Relaxed structures from a DFT study of an N dangling bond (backed by two Si and one Ga) near the interface of Si3N4 on the polar faces of GaN

They can include metastable forms and reference structures, such as a clean host or a free molecule. Learned potentials proposed many of the starting structures, and made any amorphous part.

A periodic cell (Ga75H20N146Si50, charge -1), relaxed in r2SCAN:
291
Lattice="11.4786 0 0 -0.4415 11.4701 0 -0.2932 -0.2245 23.9293" pbc="T T T"
H 7.249 10.297 0.021
N 10.162 1.233 0.441
N 0.034 6.63 0.545
N 9.184 4.406 0.685
N 1.687 0.432 0.839
N 6.994 1.966 0.796
N 3.839 2.715 0.838
N 0.764 3.568 0.835
N 6.133 4.981 0.765
N 2.168 8.857 0.829
N 10.54 9.635 0.782
N 4.303 11.091 0.78
N 3.059 5.777 0.863
N 8.305 7.356 0.926
N 5.266 8.079 0.892
N 7.419 10.404 1.01
Ga 8.74 2.499 1.249
Ga 10.136 7.839 1.348
Ga 9.234 10.974 1.315
Ga 6.53 0.273 1.446
Ga 0.404 1.679 1.356
Ga 5.693 3.171 1.407
Ga 10.952 4.875 1.418
Ga 4.754 6.261 1.415
Ga 1.785 7.029 1.365
Ga 0.842 10.183 1.386
Ga 3.373 0.902 1.453
Ga 2.584 4.086 1.464
Ga 7.847 5.56 1.46
Ga 3.918 9.339 1.491
Ga 7 8.615 1.559
N 0.357 1.739 3.334
N 8.798 2.502 3.267
N 10.969 4.83 3.337
N 1.694 7.087 3.349
N 10.107 7.845 3.309
N 9.222 10.936 3.295
N 6.534 0.194 3.398
N 3.475 0.946 3.403
N 5.655 3.258 3.367
N 2.571 4 3.405
N 7.876 5.548 3.379
N 4.816 6.315 3.383
N 3.911 9.362 3.409
N 0.816 10.121 3.359
N 7.004 8.61 3.462
Ga 1.682 0.448 3.991
Ga 10.093 1.235 3.993
Ga 7.014 1.994 3.962
Ga 3.902 2.732 4.03
Ga 0.804 3.506 3.999
Ga 9.212 4.264 3.983
Ga 6.104 5.027 4.023
Ga 3.025 5.804 3.987
Ga -0.051 6.599 4.018
Ga 8.353 7.332 4.02
Ga 2.122 8.859 4.024
Ga 10.532 9.644 3.978
Ga 7.457 10.425 4.009
Ga 5.23 8.081 4.06
Ga 4.345 11.155 4.057
N 7.009 1.983 5.93
N 9.216 4.269 5.93
N 3.023 5.8 5.947
N 10.529 9.641 5.935
N 1.688 0.452 5.96
N 10.094 1.218 5.954
N 3.903 2.738 5.977
N 0.81 3.505 5.95
N 6.117 5.028 5.96
N -0.065 6.578 5.959
N 8.345 7.339 5.957
N 5.228 8.091 5.991
N 2.131 8.87 5.969
N 7.455 10.409 5.957
N 4.344 11.155 5.998
Ga 6.561 0.204 6.604
Ga 3.446 0.961 6.628
Ga 0.38 1.727 6.631
Ga 8.765 2.488 6.593
Ga 5.675 3.239 6.598
Ga 2.577 4.018 6.606
Ga 10.981 4.783 6.596
Ga 7.887 5.547 6.571
Ga 4.785 6.294 6.606
Ga 1.712 7.079 6.601
Ga 10.105 7.871 6.61
Ga 7.006 8.619 6.584
Ga 3.895 9.365 6.617
Ga 0.809 10.145 6.628
Ga 9.218 10.906 6.616
N 8.761 2.491 8.538
N 5.668 3.231 8.544
N 10.995 4.782 8.536
N 7.884 5.557 8.501
N 4.791 6.281 8.547
N 1.717 7.079 8.536
N 7 8.619 8.522
N 6.549 0.187 8.56
N 3.446 0.96 8.578
N 0.389 1.721 8.596
N 2.577 4.011 8.557
N 10.112 7.894 8.553
N 3.892 9.349 8.551
N 0.816 10.14 8.593
N 9.217 10.9 8.571
Ga 9.214 4.296 9.149
Ga 8.339 7.344 9.136
Ga 5.236 8.075 9.148
Ga 10.087 1.22 9.206
Ga 6.996 1.974 9.195
Ga 3.897 2.746 9.226
Ga 6.135 5.011 9.169
Ga 3.014 5.792 9.207
Ga -0.054 6.584 9.16
Ga 2.133 8.849 9.231
Ga 7.446 10.39 9.196
Ga 4.318 11.134 9.183
Ga 1.705 0.435 9.292
Ga 0.83 3.511 9.258
Ga 10.546 9.667 9.299
N 8.348 7.366 11.043
N 10.063 1.232 11.139
N 9.209 4.331 11.057
N 6.147 4.978 11.113
N 3.009 5.791 11.145
N -0.054 6.615 11.065
N 5.247 8.039 11.079
N 4.277 11.084 11.115
N 6.992 1.952 11.154
N 3.898 2.75 11.175
N 0.834 3.512 11.233
N 2.147 8.821 11.181
N 7.43 10.386 11.158
N 1.716 0.416 11.267
N 10.552 9.728 11.32
Ga 6.477 0.149 11.718
Ga 8.777 2.564 11.709
Ga 7.885 5.609 11.747
Ga 4.799 6.241 11.71
Ga 7.004 8.576 11.711
Ga 5.671 3.212 11.781
Ga 10.974 4.849 11.76
Ga 1.672 7.034 11.829
Ga 10.1 7.873 11.762
Ga 3.931 9.272 11.759
Ga 3.487 0.956 11.868
Ga 0.352 1.708 11.863
Ga 2.594 4.044 11.936
Ga 9.128 10.991 11.883
Ga 0.926 10.089 12.016
H 3.749 1.109 13.445
H 0.211 1.52 13.397
N 6.105 -0.003 13.548
N 8.914 2.954 13.549
N 10.767 5.179 13.6
N 5 6.096 13.604
N 6.981 8.28 13.598
N 8.047 5.762 13.661
N 1.397 7.104 13.738
N 10.002 7.826 13.652
N 4.052 8.669 13.745
N 2.95 4.263 13.803
N 9.022 -0.009 13.93
N 5.585 3.13 13.867
N 1.566 9.801 13.954
H 6.559 3.387 14.08
Si 9.208 4.591 14.071
Si 8.405 7.403 14.147
H 4.248 9.604 14.134
Si -0.236 6.722 14.24
Si 5.495 7.601 14.194
H 0.381 2.808 14.387
Si 4.553 4.64 14.36
Si 2.365 8.311 14.475
H 9.324 10.974 14.485
Si 5.609 1.329 14.579
Si 6.963 11.169 14.619
Si 8.825 1.73 14.711
N 0.561 3.352 15.229
Si 0.897 10.589 15.244
N 7.251 1.363 15.292
Si 2.152 3.908 15.266
N 1.548 0.79 15.488
N 10.672 10.669 15.66
N 3.375 2.744 15.849
N 9.167 4.312 15.751
N 4.661 0.456 15.903
N 10.078 1.839 15.908
N 5.689 7.645 15.908
N 8.465 7.851 15.86
N 6.589 10.167 15.928
N -0.388 6.772 16.015
N 4.719 4.833 16.092
Si -0.082 0.843 16.244
Si 10.6 3.477 16.159
N 2.8 8.039 16.171
Si 3.029 1.179 16.27
H 8.998 5.108 16.35
N 1.959 5.253 16.41
Si 7.039 8.579 16.439
Si 9.813 7.577 16.883
Si 4.371 7.926 16.899
N 1.274 10.021 16.892
Si 5.271 10.859 16.913
Si 4.543 3.34 16.979
H 6.424 2.053 17.059
Si 0.494 5.744 17.144
Si 3.453 5.389 17.203
Si -0.38 10.218 17.279
N 4.243 9.577 17.53
N 11.057 4.213 17.617
Si 2.501 9.165 17.592
N 5.702 2.358 17.721
H 6.804 6.05 17.846
N 2.599 1.348 17.923
N 10.299 8.925 17.926
N -0.143 0.334 17.987
N 9.393 6.447 18.095
N 4.068 6.696 18.104
N 6.857 0.115 18.172
N 3.508 3.999 18.206
N 7.083 8.764 18.154
H 2.032 0.614 18.32
H 8.769 2.137 18.591
N 0.604 6.745 18.591
Si 7.927 5.996 18.795
Si 2.673 2.728 18.93
Si 7.377 10.357 18.876
Si 10.059 3.889 19.044
Si 5.924 1.272 19.146
N 9.632 2.207 19.128
N 8.351 4.43 19.338
N 2.11 8.848 19.336
Si 10.365 0.691 19.401
Si 10.565 6.512 19.37
N 8.984 10.674 19.498
Si 10.117 9.297 19.629
Si 6.504 8.126 19.718
Si 4.276 6.278 19.823
Si 1.604 7.267 19.936
N 4.982 -0.063 19.955
N 1.296 3.027 19.96
N 3.802 2.304 20.132
N 10.922 4.977 20.081
N 5.429 4.904 20.176
N 2.565 5.861 20.275
N 7.5 6.863 20.254
N 9.905 7.776 20.319
N 4.897 7.925 20.276
N 6.645 9.755 20.318
N 6.396 2.474 20.37
Si 7.114 4.038 20.434
N 2.145 0.318 20.51
Si 1.12 4.653 20.606
N -0.025 9.89 20.592
Si 1.719 10.063 20.578
Si 3.778 0.741 20.795
Si 4.893 3.368 20.754
Si 4.784 9.737 20.801
Si 1.131 1.599 21.048
N 10.989 0.94 21.129
H -0.387 10.704 21.104
Si 8.698 7.378 21.468
H 0.163 8.233 21.524
N 0.707 7.371 21.569
N 3.14 9.876 21.677
Si 7.263 10.095 21.916
N 8.365 0.287 22.147
N 7.365 4.3 22.176
N 0.776 4.83 22.321
N 8.208 8.749 22.327
N 4.519 3.636 22.417
N 9.547 6.03 22.367
N 5.533 10.147 22.406
H 7.565 0.827 22.499
N 4.079 0.938 22.475
Si 9.807 1.26 22.49
N 1.675 2.3 22.536
N 10.122 3.035 22.522
H 5.498 6.122 22.57
Si -0.161 6.239 22.647
Si 8.971 4.399 22.836
Si 5.789 4.722 22.942
Si 3.429 2.405 23.044
Si 0.383 3.353 23.041
Si 4.052 10.825 22.957
H 1.932 8.63 23.736
H 10.173 9.395 23.69
H 7.959 7.285 23.844
H 5.012 7.909 23.802

A periodic cell (Ga75H20N146Si50, charge +1), relaxed in r2SCAN:
291
Lattice="11.4786 0 0 -0.4415 11.4701 0 -0.2932 -0.2245 23.9293" pbc="T T T"
H 7.29 10.27 0.024
N 10.162 1.229 0.446
N 0.033 6.628 0.548
N 9.182 4.403 0.687
N 1.69 0.429 0.841
N 6.997 1.961 0.795
N 3.841 2.713 0.839
N 0.763 3.565 0.839
N 6.132 4.976 0.765
N 2.172 8.853 0.834
N 10.545 9.632 0.789
N 4.303 11.091 0.778
N 3.061 5.773 0.864
N 8.309 7.351 0.934
N 5.272 8.075 0.899
N 7.428 10.396 1.015
Ga 8.741 2.495 1.256
Ga 9.241 10.968 1.327
Ga 6.536 0.265 1.441
Ga 0.408 1.675 1.361
Ga 5.697 3.165 1.412
Ga 10.95 4.871 1.424
Ga 4.755 6.259 1.419
Ga 1.789 7.026 1.369
Ga 10.139 7.838 1.358
Ga 0.848 10.179 1.391
Ga 3.376 0.899 1.459
Ga 2.587 4.084 1.469
Ga 7.847 5.557 1.466
Ga 3.923 9.336 1.493
Ga 7.005 8.608 1.569
N 0.366 1.734 3.34
N 8.807 2.496 3.273
N 10.976 4.825 3.344
N 10.117 7.839 3.319
N 9.233 10.93 3.306
N 6.545 0.187 3.398
N 3.484 0.94 3.408
N 5.666 3.252 3.372
N 2.58 3.996 3.411
N 7.886 5.542 3.386
N 4.825 6.308 3.389
N 1.703 7.082 3.355
N 3.92 9.357 3.414
N 0.826 10.115 3.366
N 7.015 8.603 3.473
Ga 1.692 0.442 3.99
Ga 10.103 1.229 3.996
Ga 7.025 1.986 3.96
Ga 3.912 2.726 4.028
Ga 0.813 3.501 3.999
Ga 9.221 4.258 3.986
Ga 6.114 5.021 4.024
Ga 3.034 5.8 3.987
Ga -0.04 6.594 4.02
Ga 8.365 7.325 4.026
Ga 2.133 8.854 4.025
Ga 10.543 9.637 3.984
Ga 7.468 10.42 4.01
Ga 5.24 8.076 4.06
Ga 4.357 11.149 4.055
N 7.028 1.974 5.935
N 9.233 4.261 5.941
N 10.546 9.631 5.949
N 1.703 0.443 5.965
N 10.109 1.21 5.964
N 3.92 2.731 5.98
N 0.826 3.497 5.958
N 6.136 5.021 5.968
N 3.038 5.796 5.955
N -0.049 6.569 5.969
N 8.365 7.33 5.971
N 5.245 8.085 5.995
N 2.145 8.862 5.977
N 7.472 10.402 5.965
N 4.36 11.147 6.002
Ga 6.577 0.196 6.597
Ga 3.462 0.952 6.618
Ga 0.397 1.717 6.623
Ga 8.782 2.48 6.592
Ga 5.693 3.23 6.587
Ga 2.595 4.012 6.596
Ga 10.998 4.776 6.592
Ga 7.906 5.537 6.572
Ga 4.804 6.289 6.596
Ga 1.725 7.073 6.601
Ga 10.127 7.86 6.615
Ga 7.023 8.612 6.577
Ga 3.911 9.358 6.612
Ga 0.826 10.138 6.626
Ga 9.235 10.897 6.614
N 5.693 3.221 8.542
N 11.019 4.771 8.548
N 7.914 5.544 8.518
N 4.817 6.276 8.546
N 7.024 8.61 8.525
N 6.57 0.178 8.564
N 3.464 0.95 8.578
N 0.412 1.71 8.601
N 8.787 2.483 8.555
N 2.604 4.006 8.558
N 1.73 7.072 8.55
N 10.145 7.875 8.576
N 3.911 9.339 8.556
N 0.838 10.133 8.605
N 9.24 10.889 8.582
Ga 9.245 4.283 9.146
Ga 6.154 5.001 9.148
Ga 8.362 7.339 9.123
Ga 5.259 8.07 9.137
Ga 10.113 1.208 9.199
Ga 7.016 1.962 9.184
Ga 3.924 2.733 9.2
Ga 0.859 3.497 9.226
Ga 3.042 5.792 9.186
Ga -0.027 6.562 9.174
Ga 2.154 8.841 9.228
Ga 7.466 10.38 9.185
Ga 4.338 11.125 9.169
Ga 1.729 0.427 9.285
Ga 10.57 9.656 9.29
N 8.381 7.36 11.043
N 9.262 4.317 11.091
N 6.178 4.967 11.105
N 3.045 5.797 11.13
N -0.025 6.561 11.123
N 5.276 8.037 11.078
N 4.296 11.078 11.108
N 10.098 1.219 11.15
N 7.02 1.943 11.159
N 3.931 2.737 11.16
N 0.875 3.494 11.225
N 2.165 8.81 11.192
N 7.454 10.376 11.16
N 1.74 0.409 11.283
N 10.578 9.704 11.341
Ga 6.497 0.135 11.705
Ga 8.798 2.536 11.691
Ga 11.032 4.788 11.731
Ga 7.911 5.602 11.689
Ga 4.836 6.242 11.693
Ga 10.132 7.851 11.744
Ga 7.029 8.567 11.702
Ga 3.955 9.268 11.744
Ga 5.697 3.205 11.764
Ga 1.718 7.027 11.836
Ga 3.519 0.949 11.855
Ga 0.387 1.694 11.853
Ga 2.645 4.04 11.859
Ga 9.152 10.972 11.857
Ga 0.95 10.084 12.015
H 3.813 1.131 13.441
H 0.242 1.666 13.408
N 6.107 -0.026 13.535
N 8.945 2.925 13.551
N 8.133 5.753 13.6
N 5.047 6.093 13.594
N 10.059 7.668 13.636
N 7.019 8.254 13.597
N 2.944 4.324 13.731
N 4.076 8.681 13.747
N 1.448 7.11 13.768
N 9.033 -0.022 13.945
N 5.563 3.127 13.871
N 10.958 4.977 13.853
N 1.561 9.822 13.971
H 0.125 3.039 14.144
H 6.528 3.379 14.115
Si 9.109 4.522 14.111
H 4.295 9.621 14.116
Si 8.433 7.386 14.158
Si 5.513 7.604 14.194
Si 4.553 4.651 14.336
Si -0.138 6.774 14.339
Si 5.585 1.313 14.543
Si 2.399 8.353 14.491
H 9.327 10.949 14.5
Si 6.957 11.161 14.612
Si 8.832 1.683 14.695
N 0.197 3.901 14.726
Si 2.103 4.035 15.149
Si 0.869 10.626 15.244
N 7.254 1.359 15.263
N 1.461 0.856 15.472
N 10.647 10.662 15.689
N 3.199 2.798 15.808
N 9.011 4.324 15.791
N 4.618 0.5 15.873
N 10.145 1.905 15.857
N 5.69 7.643 15.909
N 8.474 7.861 15.855
N 6.569 10.171 15.92
N 4.662 4.83 16.065
N -0.389 6.797 16.057
Si 2.967 1.214 16.24
Si 10.454 3.549 16.178
N 2.79 8.048 16.179
Si -0.123 0.823 16.298
H 8.807 5.139 16.356
N 1.903 5.281 16.354
Si 7.032 8.59 16.439
Si 4.442 3.345 16.949
Si 9.798 7.597 16.92
Si 4.368 7.938 16.901
N 1.288 10.072 16.888
Si 5.251 10.887 16.903
H 6.364 2.108 17.049
Si 3.41 5.412 17.182
Si 0.484 5.769 17.177
Si -0.368 10.214 17.308
N 4.235 9.595 17.511
N 11.079 4.199 17.581
Si 2.499 9.186 17.598
N 5.611 2.373 17.689
H 6.816 6.05 17.833
N 2.577 1.365 17.9
N 10.308 8.925 17.95
N -0.165 0.335 18.004
N 9.398 6.434 18.099
N 4.041 6.701 18.091
N 7.082 8.776 18.148
N 6.826 0.141 18.157
N 3.423 4.02 18.174
H 2.142 0.58 18.359
N 0.604 6.744 18.605
Si 7.921 5.997 18.805
H 8.65 2.157 18.86
Si 2.641 2.733 18.929
Si 7.349 10.378 18.872
Si 5.862 1.286 19.133
N 9.632 2.21 19.108
Si 10.046 3.882 19.062
N 8.348 4.428 19.338
N 2.092 8.858 19.328
Si 10.348 0.688 19.429
Si 10.561 6.517 19.392
N 8.961 10.681 19.497
Si 6.495 8.135 19.718
Si 10.095 9.305 19.655
Si 4.268 6.278 19.82
N 4.951 -0.067 19.936
N 1.279 3.026 19.965
Si 1.605 7.275 19.956
N 3.81 2.298 20.089
N 5.416 4.903 20.149
N 10.926 4.971 20.064
N 7.488 6.866 20.25
N 6.389 2.478 20.339
N 2.562 5.864 20.279
N 9.886 7.777 20.325
N 4.884 7.928 20.257
N 6.625 9.767 20.31
Si 7.101 4.041 20.436
N 2.128 0.326 20.493
Si 1.12 4.654 20.621
N -0.041 9.895 20.6
Si 1.705 10.07 20.583
Si 4.882 3.372 20.744
Si 3.761 0.743 20.792
Si 4.764 9.741 20.798
N 10.976 0.932 21.14
Si 1.115 1.597 21.058
H -0.399 10.705 21.124
Si 8.682 7.378 21.481
H 0.153 8.234 21.524
N 0.694 7.369 21.562
N 3.121 9.879 21.672
Si 7.242 10.106 21.915
N 8.35 0.294 22.148
N 7.356 4.297 22.17
N 0.763 4.831 22.323
N 8.188 8.756 22.317
N 4.509 3.634 22.403
N 9.54 6.028 22.362
N 5.514 10.15 22.395
H 7.554 0.83 22.517
N 4.067 0.94 22.465
Si 9.794 1.257 22.512
N 1.669 2.302 22.535
N 10.116 3.033 22.521
H 5.487 6.114 22.562
Si -0.169 6.24 22.661
Si 8.963 4.394 22.84
Si 5.78 4.718 22.947
Si 3.423 2.405 23.049
Si 0.375 3.352 23.048
Si 4.039 10.828 22.959
H 1.936 8.628 23.742
H 10.183 9.395 23.698
H 5.021 7.905 23.809
H 7.959 7.276 23.853

A periodic cell (Ga75H20N146Si50, charge +1), relaxed in r2SCAN:
291
Lattice="11.4786 0 0 -0.4415 11.4701 0 -0.2932 -0.2245 23.9293" pbc="T T T"
H 7.259 10.288 0.024
N 10.161 1.23 0.445
N 0.033 6.629 0.546
N 9.182 4.404 0.687
N 6.993 1.963 0.794
N 3.839 2.714 0.841
N 0.762 3.566 0.839
N 6.132 4.979 0.767
N 2.169 8.856 0.832
N 10.54 9.634 0.785
N 4.302 11.091 0.782
N 1.687 0.434 0.855
N 3.057 5.775 0.88
N 8.305 7.353 0.93
N 5.267 8.077 0.896
N 7.42 10.4 1.014
Ga 8.737 2.497 1.256
Ga 9.235 10.97 1.323
Ga 6.533 0.271 1.448
Ga 0.398 1.681 1.364
Ga 5.695 3.168 1.413
Ga 10.948 4.873 1.424
Ga 4.759 6.262 1.419
Ga 1.78 7.032 1.372
Ga 10.134 7.84 1.354
Ga 0.842 10.177 1.39
Ga 3.379 0.902 1.462
Ga 2.581 4.078 1.472
Ga 7.847 5.559 1.465
Ga 3.919 9.337 1.494
Ga 7.001 8.612 1.565
N 0.359 1.737 3.339
N 8.799 2.5 3.271
N 10.97 4.828 3.343
N 10.109 7.842 3.315
N 9.224 10.933 3.302
N 6.537 0.192 3.401
N 3.476 0.944 3.408
N 5.657 3.256 3.372
N 2.573 3.999 3.411
N 7.878 5.545 3.384
N 4.817 6.312 3.387
N 1.696 7.085 3.354
N 3.913 9.36 3.413
N 0.818 10.119 3.362
N 7.006 8.607 3.468
Ga 1.684 0.446 3.992
Ga 10.094 1.232 3.995
Ga 7.016 1.99 3.963
Ga 3.905 2.73 4.032
Ga 0.805 3.505 4.002
Ga 9.213 4.262 3.986
Ga 6.106 5.025 4.024
Ga 3.027 5.803 3.989
Ga -0.05 6.597 4.02
Ga 8.356 7.33 4.023
Ga 2.126 8.858 4.025
Ga 10.534 9.641 3.981
Ga 7.46 10.423 4.01
Ga 5.232 8.079 4.06
Ga 4.348 11.152 4.058
N 7.014 1.979 5.934
N 9.221 4.266 5.938
N 10.534 9.638 5.942
N 1.692 0.449 5.965
N 10.098 1.216 5.96
N 3.907 2.736 5.982
N 0.815 3.502 5.957
N 6.121 5.026 5.966
N 3.026 5.799 5.953
N -0.06 6.574 5.967
N 8.351 7.336 5.965
N 5.232 8.088 5.995
N 2.134 8.867 5.974
N 7.46 10.406 5.963
N 4.348 11.152 6.002
Ga 6.565 0.201 6.599
Ga 3.45 0.957 6.622
Ga 0.385 1.724 6.626
Ga 8.769 2.485 6.59
Ga 5.679 3.235 6.591
Ga 2.582 4.016 6.602
Ga 10.985 4.781 6.592
Ga 7.892 5.544 6.569
Ga 4.79 6.292 6.601
Ga 1.716 7.078 6.599
Ga 10.111 7.868 6.609
Ga 7.011 8.616 6.578
Ga 3.899 9.363 6.614
Ga 0.814 10.143 6.624
Ga 9.222 10.903 6.612
N 8.768 2.487 8.546
N 5.675 3.226 8.545
N 11.001 4.778 8.546
N 7.892 5.552 8.511
N 4.798 6.279 8.55
N 1.722 7.077 8.545
N 7.006 8.615 8.525
N 6.554 0.184 8.563
N 3.451 0.956 8.58
N 0.396 1.719 8.603
N 2.584 4.01 8.564
N 10.123 7.887 8.565
N 3.898 9.345 8.556
N 0.824 10.139 8.6
N 9.224 10.898 8.577
Ga 9.221 4.289 9.138
Ga 8.344 7.343 9.122
Ga 5.243 8.073 9.139
Ga 10.095 1.217 9.198
Ga 7.001 1.968 9.186
Ga 3.905 2.739 9.211
Ga 0.838 3.506 9.241
Ga 6.136 5.005 9.152
Ga 3.023 5.792 9.196
Ga -0.044 6.577 9.155
Ga 2.14 8.847 9.225
Ga 7.451 10.387 9.186
Ga 4.324 11.131 9.174
Ga 1.713 0.434 9.285
Ga 10.553 9.666 9.284
N 8.358 7.363 11.043
N 10.075 1.23 11.143
N 9.222 4.326 11.069
N 6.152 4.971 11.108
N 3.021 5.794 11.146
N -0.044 6.597 11.086
N 5.257 8.037 11.081
N 4.283 11.082 11.113
N 7.002 1.947 11.158
N 3.907 2.743 11.171
N 0.843 3.514 11.244
N 2.151 8.817 11.188
N 7.439 10.381 11.158
N 1.723 0.417 11.275
N 10.561 9.721 11.332
Ga 6.484 0.142 11.708
Ga 8.78 2.55 11.697
Ga 10.984 4.83 11.719
Ga 7.885 5.604 11.698
Ga 4.814 6.242 11.7
Ga 10.111 7.871 11.723
Ga 7.01 8.575 11.7
Ga 3.939 9.272 11.745
Ga 5.678 3.204 11.765
Ga 1.691 7.035 11.824
Ga 3.499 0.951 11.863
Ga 0.362 1.7 11.858
Ga 2.619 4.04 11.898
Ga 9.135 10.987 11.861
Ga 0.935 10.092 12.008
H 3.78 1.116 13.444
H 0.218 1.577 13.403
N 6.112 -0.021 13.543
N 8.929 2.939 13.553
N 8.066 5.755 13.623
N 5.032 6.09 13.603
N 10.022 7.726 13.626
N 6.994 8.27 13.596
N 10.746 5.191 13.655
N 4.061 8.671 13.749
N 2.969 4.276 13.782
N 1.425 7.098 13.76
N 9.034 -0.018 13.937
N 5.58 3.119 13.877
N 1.558 9.803 13.966
H 6.555 3.364 14.094
Si 9.118 4.547 14.106
H 4.272 9.611 14.122
H 0.28 2.941 14.229
Si 8.397 7.396 14.158
Si 5.5 7.606 14.198
Si -0.181 6.773 14.307
Si 4.578 4.636 14.359
Si 2.388 8.333 14.492
H 9.333 10.958 14.487
Si 5.608 1.313 14.561
Si 6.967 11.158 14.615
Si 8.838 1.697 14.703
N 0.427 3.637 14.972
Si 2.126 3.969 15.221
Si 0.886 10.614 15.244
N 7.262 1.355 15.278
N 1.494 0.837 15.484
N 10.664 10.652 15.679
N 9.103 4.32 15.78
N 4.641 0.484 15.889
N 10.127 1.874 15.878
N 3.279 2.779 15.852
N 5.693 7.642 15.91
N 8.476 7.861 15.854
N 6.582 10.167 15.926
N -0.381 6.789 16.039
Si 10.556 3.516 16.148
N 4.711 4.824 16.087
N 2.798 8.042 16.181
Si -0.114 0.814 16.285
Si 2.998 1.192 16.26
H 8.932 5.119 16.376
N 1.947 5.271 16.391
Si 7.037 8.585 16.445
Si 9.808 7.586 16.909
Si 4.375 7.934 16.907
N 1.296 10.06 16.89
Si 5.267 10.875 16.912
Si 4.511 3.339 16.975
H 6.411 2.081 17.066
Si 3.448 5.403 17.197
Si 0.502 5.759 17.168
Si -0.361 10.206 17.3
N 4.244 9.588 17.52
N 11.084 4.2 17.592
Si 2.508 9.179 17.602
N 5.666 2.358 17.711
H 6.816 6.044 17.835
N 2.59 1.354 17.915
N 10.313 8.917 17.942
N -0.153 0.323 18
N 9.4 6.431 18.094
N 4.066 6.698 18.101
N 6.848 0.125 18.167
N 3.471 4.004 18.188
N 7.087 8.765 18.154
H 2.093 0.59 18.346
N 0.607 6.744 18.6
H 8.721 2.138 18.683
Si 7.926 5.989 18.8
Si 2.658 2.724 18.937
Si 7.366 10.362 18.88
Si 10.059 3.878 19.049
Si 5.898 1.27 19.149
N 9.64 2.202 19.114
N 8.355 4.422 19.334
N 2.103 8.852 19.332
Si 10.358 0.683 19.423
Si 10.566 6.509 19.383
N 8.976 10.671 19.5
Si 10.108 9.297 19.648
Si 6.503 8.125 19.724
Si 4.277 6.278 19.829
N 4.969 -0.069 19.947
Si 1.607 7.269 19.95
N 1.291 3.023 19.966
N 3.813 2.298 20.11
N 10.93 4.967 20.068
N 5.423 4.898 20.156
N 2.567 5.859 20.274
N 7.497 6.858 20.25
N 9.895 7.77 20.321
N 4.893 7.923 20.271
N 6.636 9.756 20.317
N 6.396 2.472 20.357
Si 7.116 4.032 20.437
N 2.138 0.32 20.5
Si 1.125 4.65 20.618
N -0.03 9.888 20.6
Si 1.715 10.065 20.584
Si 3.771 0.738 20.796
Si 4.891 3.366 20.754
Si 4.777 9.736 20.806
N 10.984 0.932 21.136
Si 1.123 1.593 21.058
H -0.392 10.699 21.12
Si 8.691 7.371 21.478
H 0.163 8.231 21.525
N 0.701 7.365 21.562
N 3.132 9.877 21.676
Si 7.255 10.097 21.919
N 8.358 0.287 22.149
N 7.362 4.296 22.172
N 0.773 4.827 22.324
N 8.2 8.748 22.321
N 4.514 3.634 22.412
N 9.547 6.023 22.362
N 5.525 10.146 22.403
H 7.561 0.822 22.515
N 4.074 0.938 22.471
Si 9.799 1.256 22.506
N 1.672 2.296 22.539
N 10.12 3.032 22.521
H 5.494 6.114 22.562
Si -0.164 6.236 22.657
Si 8.968 4.392 22.841
Si 5.787 4.718 22.948
Si 0.377 3.349 23.047
Si 4.048 10.826 22.963
Si 3.427 2.403 23.05
H 1.934 8.629 23.739
H 10.175 9.394 23.693
H 7.956 7.28 23.849
H 5.014 7.908 23.805
